Relaxed point defects in Ti4Ni2Mn3Fe3 (P-6m2)

Each is one defect in a periodic cell, named by the atoms that it adds and removes. Nearby atoms may have rearranged, and its site needn't be the most stable one. Unless it was free, the lattice is the bulk crystal's, which may come from another functional.

One Ti vacancy (Fe24Mn24Ni16Ti31, net moment 102.2 μB), relaxed in r2SCAN:
95
Lattice="4.932 8.5424 0 4.932 -8.5424 0 0 0 -15.5558" pbc="T T T"
Mn 4.929 -1.452 -15.553
Mn 4.936 7.09 -15.553
Mn 3.709 -3.563 -15.55
Mn 6.171 0.7 -15.547
Mn 8.627 0.7 -15.547
Mn 7.399 2.812 -15.546
Mn 6.156 4.979 -15.55
Ti 7.399 -1.474 -14.072
Ti 4.884 -5.721 -13.978
Ti 2.467 -1.363 -14.044
Ti 4.981 2.821 -13.978
Ni 0.043 0.014 -13.616
Ni 4.89 0.014 -13.616
Ni 2.467 4.097 -13.628
Ni 7.399 4.259 -13.608
Ti 4.919 -2.873 -13.147
Ti 7.399 1.383 -13.142
Ti 4.946 5.67 -13.147
Mn 2.467 1.418 -13.02
Fe 3.705 -5.02 -11.656
Fe 6.135 -5.032 -11.651
Fe 2.467 -2.853 -11.663
Fe 7.399 -2.888 -11.73
Fe 1.252 -0.753 -11.662
Fe 3.682 -0.753 -11.662
Fe 6.185 -0.768 -11.696
Fe 8.612 -0.768 -11.696
Fe 3.73 3.51 -11.651
Fe 6.16 3.522 -11.656
Fe 4.926 -7.125 -11.646
Fe 4.939 1.417 -11.646
Ti 4.938 -2.879 -10.187
Ti 2.467 1.389 -10.236
Ti 7.399 1.383 -10.186
Ti 4.927 5.663 -10.187
Ni 4.947 -0.046 -9.723
Ni 7.399 4.241 -9.71
Ni 2.467 4.256 -9.728
Ni 4.918 8.496 -9.723
Ti 4.923 -5.723 -9.273
Ti 2.467 -1.468 -9.278
Ti 7.399 -1.465 -9.288
Ti 4.942 2.82 -9.273
Mn 3.711 -3.585 -7.776
Mn 6.155 -3.586 -7.778
Mn 4.936 -1.472 -7.777
Mn 1.243 0.682 -7.798
Mn 3.69 0.682 -7.798
Mn 6.179 0.681 -7.779
Mn 8.619 0.681 -7.779
Mn 2.467 2.804 -7.797
Mn 7.399 2.801 -7.775
Mn 3.71 4.956 -7.778
Mn 6.154 4.957 -7.776
Mn 4.93 7.07 -7.777
Ti 4.931 -5.73 -6.289
Ti 2.467 -1.46 -6.282
Ti 7.399 -1.464 -6.268
Ti 4.934 2.813 -6.289
Ni 4.934 -0.037 -5.842
Ni 2.467 4.242 -5.835
Ni 7.399 4.243 -5.838
Ni 4.931 8.506 -5.842
Ti 4.935 -2.883 -5.37
Ti 2.467 1.394 -5.414
Ti 7.399 1.384 -5.371
Ti 4.93 5.659 -5.37
Fe 4.929 -7.129 -3.909
Fe 3.709 -5.024 -3.896
Fe 6.136 -5.028 -3.904
Fe 2.467 -2.852 -3.888
Fe 1.25 -0.752 -3.897
Fe 3.683 -0.752 -3.897
Fe 6.181 -0.769 -3.874
Fe 8.616 -0.769 -3.874
Fe 4.937 1.414 -3.909
Fe 3.73 3.514 -3.904
Fe 6.156 3.518 -3.896
Fe 7.399 -2.891 -3.836
Ti 2.467 1.42 -2.528
Ti 4.923 -2.873 -2.407
Ti 7.399 1.377 -2.411
Ti 4.943 5.67 -2.407
Ni 0.022 0.002 -1.936
Ni 4.911 0.002 -1.936
Ni 2.467 4.117 -1.919
Ni 7.399 4.255 -1.938
Ti 4.856 -5.709 -1.567
Ti 5.009 2.833 -1.567
Ti 7.399 -1.47 -1.492
Ti 2.467 -1.406 -1.508
Mn 6.154 -3.755 -0.001
Mn 1.255 0.911 -0.033
Mn 3.678 0.911 -0.033
Mn 3.711 4.787 -0.001

One Mn vacancy (Fe24Mn23Ni16Ti32, net moment 96.3 μB), relaxed in r2SCAN:
95
Lattice="4.932 8.5424 0 4.932 -8.5424 0 0 0 -15.5558" pbc="T T T"
Ti 4.941 -5.7 -14.064
Ti 7.346 -1.394 -14.072
Ti 2.405 -1.479 -14
Ti 4.949 2.928 -14
Ni 4.936 -8.52 -13.621
Ni 7.38 -4.286 -13.621
Ni 4.788 0.083 -13.645
Ni 7.375 4.285 -13.612
Ti 4.896 -2.841 -13.149
Ti 7.375 1.452 -13.149
Ti 4.884 5.723 -13.142
Ti 2.453 1.431 -13.043
Fe 4.899 -7.08 -11.662
Fe 3.69 -4.978 -11.667
Fe 6.115 -4.974 -11.662
Fe 2.427 -2.812 -11.659
Fe 7.348 -2.799 -11.686
Fe 1.214 -0.704 -11.651
Fe 3.637 -0.709 -11.659
Fe 6.12 -0.686 -11.728
Fe 8.564 -0.693 -11.686
Fe 4.899 1.476 -11.659
Fe 3.683 3.572 -11.651
Fe 6.114 3.575 -11.659
Ti 4.896 -2.822 -10.187
Ti 2.433 1.443 -10.153
Ti 7.358 1.442 -10.187
Ti 4.889 5.719 -10.186
Ni 7.358 -4.241 -9.72
Ni 4.903 0.016 -9.727
Ni 9.818 0.019 -9.72
Ni 7.366 4.29 -9.717
Ti 4.893 -5.672 -9.274
Ti 2.428 -1.404 -9.269
Ti 7.355 -1.399 -9.286
Ti 4.895 2.87 -9.269
Mn 3.674 -3.532 -7.778
Mn 6.117 -3.527 -7.778
Mn 4.895 -1.414 -7.778
Mn 1.203 0.739 -7.778
Mn 3.654 0.738 -7.778
Mn 6.139 0.739 -7.778
Mn 8.579 0.737 -7.778
Mn 2.428 2.86 -7.778
Mn 7.362 2.856 -7.778
Mn 3.671 5.014 -7.778
Mn 6.117 5.011 -7.778
Mn 4.891 7.127 -7.778
Ti 4.893 -5.672 -6.281
Ti 2.428 -1.404 -6.287
Ti 7.355 -1.399 -6.269
Ti 4.895 2.87 -6.287
Ni 7.358 -4.241 -5.836
Ni 4.903 0.016 -5.829
Ni 9.818 0.019 -5.836
Ni 7.366 4.29 -5.838
Ti 4.896 -2.822 -5.369
Ti 2.433 1.443 -5.403
Ti 7.358 1.442 -5.369
Ti 4.889 5.719 -5.37
Fe 4.899 -7.08 -3.893
Fe 3.69 -4.978 -3.889
Fe 6.115 -4.974 -3.893
Fe 2.427 -2.812 -3.897
Fe 7.348 -2.799 -3.87
Fe 1.214 -0.704 -3.905
Fe 3.637 -0.709 -3.897
Fe 8.564 -0.693 -3.87
Fe 4.899 1.476 -3.897
Fe 3.683 3.572 -3.905
Fe 6.114 3.575 -3.897
Fe 6.12 -0.686 -3.828
Ti 2.453 1.431 -2.513
Ti 4.896 -2.841 -2.406
Ti 7.375 1.452 -2.406
Ti 4.884 5.723 -2.413
Ni 4.936 -8.52 -1.935
Ni 7.38 -4.286 -1.935
Ni 4.788 0.083 -1.911
Ni 7.375 4.285 -1.944
Ti 2.405 -1.479 -1.556
Ti 4.949 2.928 -1.556
Ti 4.941 -5.7 -1.492
Ti 7.346 -1.394 -1.484
Mn 3.69 -3.544 0
Mn 6.129 -3.543 0
Mn 4.759 -1.34 0
Mn 1.399 0.639 0
Mn 8.599 0.735 0
Mn 6.006 0.82 0
Mn 2.612 2.74 0
Mn 7.38 2.848 0
Mn 3.679 5.003 0
Mn 6.123 5.007 0
Mn 4.905 7.126 0

One Fe vacancy (Fe23Mn24Ni16Ti32, net moment 96.5 μB), relaxed in r2SCAN:
95
Lattice="4.932 8.5424 0 4.932 -8.5424 0 0 0 -15.5558" pbc="T T T"
Mn 1.242 0.721 -15.551
Mn 2.462 2.835 -15.551
Mn 3.723 -3.561 -15.547
Mn 3.688 0.718 -15.547
Mn 7.412 2.827 -15.547
Mn 3.723 4.978 -15.533
Mn 6.176 4.977 -15.497
Mn 4.949 7.1 -15.533
Ti 4.925 -5.691 -14.092
Ti 2.477 -1.412 -14.055
Ti 7.405 -1.428 -14.054
Ti 4.927 2.832 -14.055
Ni 4.935 -8.525 -13.591
Ni 2.504 -4.293 -13.57
Ni 7.385 -4.282 -13.591
Ni 4.932 0 -13.609
Ti 4.937 -2.831 -13.165
Ti 7.386 1.412 -13.165
Ti 2.438 1.44 -13.135
Ti 4.942 5.689 -13.132
Fe 4.826 -7.018 -11.667
Fe 6.024 -4.942 -11.667
Fe 2.509 -2.874 -11.667
Fe 7.396 -2.835 -11.667
Fe 1.246 -0.724 -11.667
Fe 3.674 -0.727 -11.667
Fe 6.182 -0.721 -11.667
Fe 8.619 -0.716 -11.667
Fe 4.932 1.453 -11.667
Fe 6.209 3.536 -11.667
Fe 3.716 3.554 -11.667
Ti 4.937 -2.831 -10.169
Ti 2.438 1.44 -10.199
Ti 7.386 1.412 -10.169
Ti 4.942 5.689 -10.202
Ni 2.504 -4.293 -9.763
Ni 4.935 -8.525 -9.742
Ni 7.385 -4.282 -9.742
Ni 4.932 0 -9.724
Ti 2.477 -1.412 -9.279
Ti 7.405 -1.428 -9.28
Ti 4.927 2.832 -9.279
Ti 4.925 -5.691 -9.242
Mn 3.723 -3.561 -7.786
Mn 6.165 -3.548 -7.776
Mn 4.935 -1.435 -7.774
Mn 1.242 0.721 -7.783
Mn 3.688 0.718 -7.787
Mn 6.176 0.715 -7.774
Mn 8.621 0.706 -7.776
Mn 2.462 2.835 -7.783
Mn 7.412 2.827 -7.786
Mn 3.723 4.978 -7.801
Mn 6.176 4.977 -7.836
Mn 4.949 7.1 -7.801
Ti 4.934 -5.696 -6.285
Ti 2.471 -1.429 -6.296
Ti 7.408 -1.429 -6.287
Ti 4.939 2.846 -6.296
Ni 2.467 -4.272 -5.845
Ni 0.006 -0.01 -5.84
Ni 4.931 0 -5.835
Ni 2.478 4.271 -5.84
Ti 4.936 -2.85 -5.374
Ti 2.473 1.42 -5.375
Ti 7.402 1.422 -5.374
Ti 4.945 5.688 -5.387
Fe 4.938 -7.102 -3.889
Fe 3.721 -4.996 -3.889
Fe 6.153 -4.996 -3.889
Fe 2.47 -2.83 -3.889
Fe 7.408 -2.829 -3.889
Fe 1.257 -0.73 -3.889
Fe 3.681 -0.728 -3.889
Fe 6.191 -0.727 -3.889
Fe 8.619 -0.73 -3.889
Fe 4.937 1.447 -3.889
Fe 3.726 3.548 -3.889
Fe 6.152 3.547 -3.889
Ti 4.936 -2.85 -2.403
Ti 2.473 1.42 -2.403
Ti 7.402 1.422 -2.403
Ti 4.945 5.688 -2.391
Ni 2.467 -4.272 -1.933
Ni 0.006 -0.01 -1.938
Ni 4.931 0 -1.943
Ni 2.478 4.271 -1.938
Ti 4.934 -5.696 -1.493
Ti 2.471 -1.429 -1.482
Ti 7.408 -1.429 -1.491
Ti 4.939 2.846 -1.482
Mn 6.165 -3.548 -0.002
Mn 4.935 -1.435 -0.003
Mn 6.176 0.715 -0.003
Mn 8.621 0.706 -0.002

One Ni vacancy (Fe24Mn24Ni15Ti32, net moment 98.7 μB), relaxed in r2SCAN:
95
Lattice="4.932 8.5424 0 4.932 -8.5424 0 0 0 -15.5558" pbc="T T T"
Mn 1.236 0.714 -15.384
Mn 8.628 0.714 -15.384
Mn 4.932 7.115 -15.384
Ti 4.932 -5.596 -14.058
Ti 2.552 -1.473 -14.058
Ti 7.312 -1.473 -14.058
Ti 4.932 2.847 -14.073
Ni 2.472 -4.268 -13.603
Ni 7.392 -4.268 -13.603
Ni 4.932 -0.007 -13.603
Ti 4.932 -2.847 -13.128
Ti 2.528 1.46 -13.137
Ti 7.336 1.46 -13.137
Ti 4.932 5.623 -13.137
Fe 4.932 -7.125 -11.857
Fe 1.228 -0.709 -11.857
Fe 8.636 -0.709 -11.857
Fe 3.719 -5.009 -11.662
Fe 6.145 -5.009 -11.662
Fe 2.454 -2.817 -11.662
Fe 7.41 -2.817 -11.662
Fe 3.667 -0.716 -11.662
Fe 6.197 -0.716 -11.662
Fe 4.932 1.441 -11.659
Fe 3.714 3.551 -11.659
Fe 6.15 3.551 -11.659
Ti 4.932 -2.847 -10.186
Ti 2.456 1.418 -10.201
Ti 7.408 1.418 -10.201
Ti 4.932 5.707 -10.201
Ni 0 0 -9.826
Ni 2.465 -4.272 -9.719
Ni 4.932 0.001 -9.719
Ni 2.467 4.271 -9.719
Ti 4.932 -5.704 -9.295
Ti 2.458 -1.419 -9.295
Ti 7.406 -1.419 -9.295
Ti 4.932 2.847 -9.281
Mn 3.71 -3.553 -7.78
Mn 6.154 -3.553 -7.78
Mn 4.932 -1.437 -7.78
Mn 1.238 0.715 -7.823
Mn 3.685 0.716 -7.779
Mn 6.178 0.716 -7.779
Mn 8.626 0.715 -7.823
Mn 2.463 2.834 -7.779
Mn 7.401 2.834 -7.779
Mn 3.709 4.993 -7.779
Mn 6.155 4.993 -7.779
Mn 4.932 7.113 -7.823
Ti 4.932 -5.701 -6.289
Ti 2.461 -1.421 -6.289
Ti 7.403 -1.421 -6.289
Ti 4.932 2.847 -6.284
Ni 2.469 -4.27 -5.833
Ni 7.395 -4.27 -5.833
Ni 0 0 -5.846
Ni 4.932 -0.003 -5.833
Ti 4.932 -2.847 -5.367
Ti 2.458 1.419 -5.37
Ti 7.406 1.419 -5.37
Ti 4.932 5.704 -5.37
Fe 4.932 -7.113 -3.861
Fe 3.72 -5.006 -3.883
Fe 6.144 -5.006 -3.883
Fe 2.457 -2.818 -3.883
Fe 7.407 -2.818 -3.883
Fe 1.238 -0.715 -3.861
Fe 3.669 -0.719 -3.883
Fe 6.195 -0.719 -3.883
Fe 8.626 -0.715 -3.861
Fe 4.932 1.446 -3.887
Fe 3.718 3.548 -3.887
Fe 6.146 3.548 -3.887
Ti 4.932 -2.847 -2.407
Ti 2.447 1.413 -2.377
Ti 7.417 1.413 -2.377
Ti 4.932 5.716 -2.377
Ni 2.466 -4.271 -1.941
Ni 4.932 0 -1.941
Ni 2.466 4.271 -1.941
Ni 0 0 -1.845
Ti 4.932 -5.706 -1.467
Ti 2.457 -1.418 -1.467
Ti 7.407 -1.418 -1.467
Ti 4.932 2.847 -1.496
Mn 3.71 -3.553 -0.009
Mn 6.154 -3.553 -0.009
Mn 4.932 -1.437 -0.009
Mn 3.684 0.715 0.001
Mn 6.18 0.715 0.001
Mn 2.461 2.832 0.001
Mn 7.403 2.832 0.001
Mn 3.71 4.995 0.001
Mn 6.154 4.995 0.001
